Relaxed point defects in MgCdSi2As4 (I-4)

Each is one defect in a periodic cell, named by the atoms that it adds and removes. Nearby atoms may have rearranged, and its site needn't be the most stable one. Unless it was free, the lattice is the bulk crystal's, which may come from another functional.

Ni in place of one Si atom (As24Cd6Mg6NiSi11, charge -2, atomic moments summing to 1.5 μB), loosely relaxed in r2SCAN:
48
Lattice="-8.8696 2.9565 -5.4115 -2.9565 8.8696 5.4115 2.9565 8.8696 -5.4115" pbc="T T T"
Mg -5.914 11.816 -10.784
Cd -5.856 8.915 -8.119
Si -2.982 11.774 -8.126
Cd -5.971 14.712 -8.071
As -7.408 7.179 -6.765
As -4.485 10.664 -6.74
As -7.395 12.987 -6.699
Mg -3.056 8.948 -5.469
Mg -8.821 14.745 -5.465
Si -5.91 5.911 -5.44
Si -0.035 11.829 -5.41
Si -5.894 17.709 -5.417
Ni -5.907 11.853 -5.303
Mg -2.929 14.761 -5.339
As -7.153 10.241 -4.16
As -7.15 4.418 -4.091
As -4.669 7.41 -4.097
As 1.222 7.424 -4.054
As -1.31 10.333 -4.104
As -4.655 13.377 -4.089
As -7.155 16.23 -4.089
Cd -8.79 11.765 -2.77
Cd -2.969 5.922 -2.716
Si -5.987 8.835 -2.733
Si -0.017 8.928 -2.691
Cd -2.993 11.88 -2.724
Si -5.841 14.809 -2.722
Si 0.003 14.784 -2.689
Cd -2.969 17.747 -2.689
As -4.464 4.201 -1.35
As -4.465 10.083 -1.361
As -7.357 13.555 -1.373
As -1.453 1.71 -1.309
As -7.369 7.549 -1.304
As -1.463 7.614 -1.331
As -10.348 10.124 -1.316
As -1.456 13.545 -1.298
As -4.477 16.086 -1.266
Mg -5.907 11.828 -0.07
Mg -0.021 5.888 0.029
Si -2.957 8.873 -0.009
Si -2.965 14.811 0.013
As -1.725 4.44 1.345
As -7.59 10.371 1.292
As -1.684 10.364 1.326
As -4.219 13.272 1.312
As -4.196 7.385 1.353
Si -2.952 11.82 2.691

Ni in place of one Si atom (As24Cd6Mg6NiSi11, atomic moments summing to 1.4 μB), relaxed in r2SCAN:
48
Lattice="-8.8696 2.9565 -5.4115 -2.9565 8.8696 5.4115 2.9565 8.8696 -5.4115" pbc="T T T"
Mg -5.911 11.819 -10.791
Cd -5.853 8.793 -8.14
Si -2.959 11.817 -8.114
Cd -5.938 14.794 -8.077
As -7.398 7.159 -6.731
As -4.401 10.548 -6.743
As -7.438 13.058 -6.746
Mg -2.928 8.817 -5.452
Si -5.924 5.886 -5.38
Mg -8.865 8.879 -5.41
Si -5.918 11.821 -5.437
Si 0.002 11.824 -5.404
As -4.656 7.409 -4.091
As 1.27 7.387 -4.052
As -7.161 10.338 -4.079
As -1.262 10.311 -4.097
As -4.746 13.398 -4.135
As -7.08 16.149 -4.143
As -7.188 4.413 -4.039
Cd -2.997 11.867 -2.766
Cd -2.962 5.905 -2.719
Si -0.015 8.849 -2.707
Si -5.892 8.882 -2.727
Cd -8.847 11.832 -2.66
Ni -5.922 14.77 -2.695
Cd -2.971 17.747 -2.661
As -7.345 7.63 -1.352
As -7.376 13.606 -1.351
As -4.455 15.958 -1.38
As -1.446 1.701 -1.304
As -4.449 4.201 -1.32
As -1.473 7.61 -1.324
As -10.378 10.12 -1.315
As -4.449 10.15 -1.338
As -1.481 13.535 -1.348
Mg -5.912 5.92 -0.005
Si -8.85 8.859 -0.016
Si -2.957 8.886 0
Mg -0.018 11.81 -0.014
Mg -5.941 11.854 -0.037
Si -2.957 14.794 0.019
As -1.704 4.462 1.336
As -4.222 7.392 1.333
As -7.609 10.371 1.33
As -4.211 13.27 1.319
As -1.699 10.367 1.355
Si -2.963 5.923 2.698
Si -2.961 11.824 2.716

Ni in place of one Si atom (As24Cd6Mg6NiSi11, charge +2), relaxed in r2SCAN:
48
Lattice="-8.8696 2.9565 -5.4115 -2.9565 8.8696 5.4115 2.9565 8.8696 -5.4115" pbc="T T T"
Mg -5.908 11.825 -10.805
Cd -5.936 8.866 -8.157
Cd -5.912 14.777 -8.117
As -4.425 10.583 -6.79
As -7.438 13.076 -6.763
As -7.397 7.194 -6.737
Mg -2.982 8.87 -5.47
Si -5.898 5.975 -5.385
Mg -8.872 8.88 -5.377
Si -5.951 11.828 -5.437
Si -0.01 11.831 -5.387
Mg -2.952 14.809 -5.369
As -7.141 4.424 -4.11
As -4.617 7.426 -4.061
As 1.21 7.419 -4.117
As -1.277 10.297 -4.115
As -4.737 13.347 -4.07
As -7.093 16.201 -4.091
As -7.142 10.333 -4.048
Si -5.91 2.987 -2.709
Cd -2.965 5.912 -2.658
Si -5.869 8.881 -2.687
Si -0.041 8.851 -2.698
Cd -8.838 11.812 -2.673
Cd -2.958 11.811 -2.736
Ni -5.928 14.772 -2.746
Si 0.008 14.773 -2.695
Cd -2.963 17.748 -2.663
As -4.526 15.909 -1.38
As -1.46 1.708 -1.286
As -4.468 4.215 -1.288
As -7.346 7.607 -1.344
As -1.465 7.614 -1.288
As -10.371 10.113 -1.298
As -4.429 10.137 -1.3
As -1.48 13.518 -1.344
As -7.295 13.646 -1.346
Si -8.824 8.873 -0.007
Mg -5.897 11.82 0.009
Mg -0.02 11.799 0.008
Si -2.973 14.731 0.028
Si -2.94 8.879 0.05
As -1.701 4.448 1.347
As -4.213 7.379 1.378
As -7.602 10.37 1.361
As -1.689 10.381 1.398
As -4.234 13.273 1.369
Si -2.964 11.825 2.747

Ni in place of one Si atom (As24Cd6Mg6NiSi11, charge -4), relaxed in r2SCAN:
48
Lattice="-8.8696 2.9565 -5.4115 -2.9565 8.8696 5.4115 2.9565 8.8696 -5.4115" pbc="T T T"
Mg -5.922 11.833 -10.767
Cd -5.756 8.724 -8.277
Si -2.946 11.772 -8.112
Cd -5.944 14.816 -7.993
As -4.354 10.45 -6.77
As -7.38 7.176 -6.739
As -7.378 13.013 -6.669
Mg -8.827 14.861 -5.477
Si -5.92 5.8 -5.427
Mg -2.849 8.789 -5.422
Mg -8.844 8.9 -5.439
Si -5.755 11.792 -5.388
Mg -3.031 14.743 -5.388
Si -6.04 17.76 -5.406
As -7.044 16.106 -4.173
As -4.697 7.408 -4.118
As -1.191 10.333 -4.074
As -7.155 10.351 -4.087
As -4.738 13.387 -4.074
As -7.213 4.414 -3.973
As 1.306 7.378 -4.003
Cd -2.999 11.895 -2.871
Cd -2.962 5.907 -2.786
Si -5.917 8.875 -2.726
Si 0.055 8.868 -2.699
Ni -5.9 14.796 -2.713
Cd -8.793 11.947 -2.641
Cd -3.028 17.698 -2.575
As -1.479 7.637 -1.355
As -10.393 10.222 -1.394
As -4.446 10.177 -1.367
As -1.482 13.549 -1.372
As -7.315 13.646 -1.353
As -4.507 15.947 -1.356
As -1.416 1.717 -1.334
As -4.437 4.207 -1.322
As -7.373 7.691 -1.29
Mg -5.977 11.906 -0.058
Si -2.911 2.972 -0.005
Si -2.979 8.915 -0.02
Si -2.948 14.897 -0.044
As -1.679 4.495 1.347
As -4.248 7.41 1.303
As -7.603 10.361 1.303
As -1.674 10.405 1.289
As -4.169 13.296 1.279
Si -2.988 5.963 2.694
Si -2.928 11.859 2.685

Ni in place of one Si atom (As24Cd6Mg6NiSi11, charge -3, atomic moments summing to 0.8 μB), loosely relaxed in r2SCAN:
48
Lattice="-8.8696 2.9565 -5.4115 -2.9565 8.8696 5.4115 2.9565 8.8696 -5.4115" pbc="T T T"
Mg -5.929 11.815 -10.768
Cd -5.772 8.704 -8.218
Si -2.958 11.771 -8.11
Cd -5.959 14.805 -8.01
As -4.38 10.47 -6.752
As -7.391 7.146 -6.718
As -7.407 13.015 -6.69
Si -5.923 5.798 -5.393
Mg -2.868 8.796 -5.411
Mg -8.856 8.884 -5.429
Si -5.81 11.796 -5.405
Mg -3.008 14.741 -5.418
Mg -8.846 14.83 -5.449
Si -6.003 17.736 -5.413
As -7.048 16.103 -4.163
As -4.691 7.401 -4.107
As -7.168 10.344 -4.089
As -4.749 13.398 -4.122
As -7.225 4.402 -3.979
As 1.3 7.357 -3.997
As -1.234 10.337 -4.048
Cd -2.964 5.903 -2.763
Cd -3.033 11.922 -2.823
Si -5.921 8.875 -2.732
Si 0.028 8.854 -2.703
Ni -5.898 14.773 -2.678
Si -0.042 14.812 -2.714
Cd -8.839 11.89 -2.642
Cd -3.001 17.718 -2.607
As -10.401 10.172 -1.364
As -4.459 10.163 -1.359
As -7.38 13.599 -1.352
As -1.428 1.709 -1.318
As -4.438 4.187 -1.329
As -1.482 7.626 -1.343
As -7.371 7.669 -1.313
As -1.489 13.545 -1.342
As -4.464 15.991 -1.347
Mg -5.993 11.887 -0.051
Si -2.935 2.954 0.011
Si -2.984 8.902 -0.015
Si -2.965 14.874 -0.017
As -1.7 4.482 1.347
As -4.252 7.394 1.303
As -7.615 10.35 1.312
As -1.69 10.385 1.308
As -4.191 13.283 1.291
Si -2.944 11.843 2.695

Ni in place of one Si atom (As24Cd6Mg6NiSi11, charge -1, atomic moments summing to 2.1 μB), relaxed in r2SCAN:
48
Lattice="-8.8696 2.9565 -5.4115 -2.9565 8.8696 5.4115 2.9565 8.8696 -5.4115" pbc="T T T"
Mg -5.913 11.823 -10.806
Cd -5.88 8.814 -8.165
Si -2.955 11.812 -8.119
Cd -5.937 14.791 -8.059
As -4.394 10.525 -6.763
As -7.409 7.158 -6.733
As -7.417 13.043 -6.711
Si -5.924 5.875 -5.402
Mg -2.923 8.815 -5.443
Si -5.869 11.797 -5.418
Mg -8.847 14.809 -5.407
Mg -2.997 14.755 -5.379
Si -5.945 17.756 -5.42
As -4.674 7.408 -4.091
As 1.267 7.395 -4.064
As -7.16 10.322 -4.085
As -1.246 10.308 -4.093
As -4.712 13.313 -4.074
As -7.109 16.222 -4.107
As -7.193 4.414 -4.039
Cd -2.963 11.842 -2.764
Cd -2.966 5.906 -2.731
Si -5.912 8.865 -2.71
Si 0.004 8.856 -2.705
Cd -8.826 11.867 -2.686
Ni -5.924 14.774 -2.73
Cd -2.997 17.727 -2.655
As -10.37 10.155 -1.358
As -4.475 15.96 -1.359
As -1.452 1.703 -1.324
As -4.455 4.208 -1.319
As -7.369 7.635 -1.312
As -1.471 7.613 -1.332
As -4.45 10.136 -1.337
As -1.462 13.535 -1.34
As -7.359 13.595 -1.337
Si -2.952 2.956 0.002
Mg 0.001 5.916 -0.003
Si -2.963 8.881 -0.002
Mg -5.939 11.858 -0.039
Si -2.959 14.804 -0.007
As -1.702 4.461 1.339
As -4.229 7.383 1.325
As -7.609 10.377 1.32
As -1.695 10.38 1.327
As -4.205 13.277 1.314
Si -2.969 5.929 2.695
Si -2.957 11.827 2.699

Ni in place of one Si atom (As24Cd6Mg6NiSi11, charge +1, atomic moments summing to 0.7 μB), relaxed in r2SCAN:
48
Lattice="-8.8696 2.9565 -5.4115 -2.9565 8.8696 5.4115 2.9565 8.8696 -5.4115" pbc="T T T"
Cd -5.883 8.864 -8.141
Cd -5.916 14.781 -8.099
As -7.403 7.187 -6.772
As -4.399 10.591 -6.759
As -7.431 13.069 -6.75
Mg -2.947 8.842 -5.489
Mg -8.87 2.967 -5.405
Si -5.922 5.931 -5.433
Si -5.955 11.811 -5.416
Si -0.007 11.839 -5.4
Mg -8.867 14.756 -5.381
Mg -2.977 14.791 -5.345
As -7.167 4.428 -4.098
As -4.635 7.403 -4.115
As 1.258 7.417 -4.086
As -7.175 10.298 -4.072
As -1.264 10.297 -4.119
As -4.763 13.342 -4.054
As -7.075 16.171 -4.066
Si -5.911 2.997 -2.712
Cd -2.971 5.908 -2.707
Si -5.892 8.848 -2.724
Si -0.024 8.854 -2.702
Cd -8.897 11.763 -2.68
Cd -2.965 11.809 -2.745
Ni -5.904 14.768 -2.665
Si 0.005 14.764 -2.694
As -7.395 13.576 -1.427
As -4.432 15.969 -1.425
As -1.443 1.738 -1.306
As -4.467 4.232 -1.295
As -7.349 7.601 -1.329
As -1.474 7.606 -1.322
As -10.388 10.085 -1.276
As -4.451 10.112 -1.339
As -1.469 13.503 -1.341
Mg -5.905 11.854 -0.074
Mg -0.014 5.906 -0.007
Si -8.823 8.862 0.02
Si -2.958 8.865 0.013
Si -2.938 14.78 0.003
As -1.699 4.448 1.344
As -7.593 10.408 1.333
As -4.229 13.293 1.304
As -4.215 7.377 1.374
As -1.709 10.361 1.363
Cd -5.895 8.931 2.739
Si -2.969 11.843 2.695
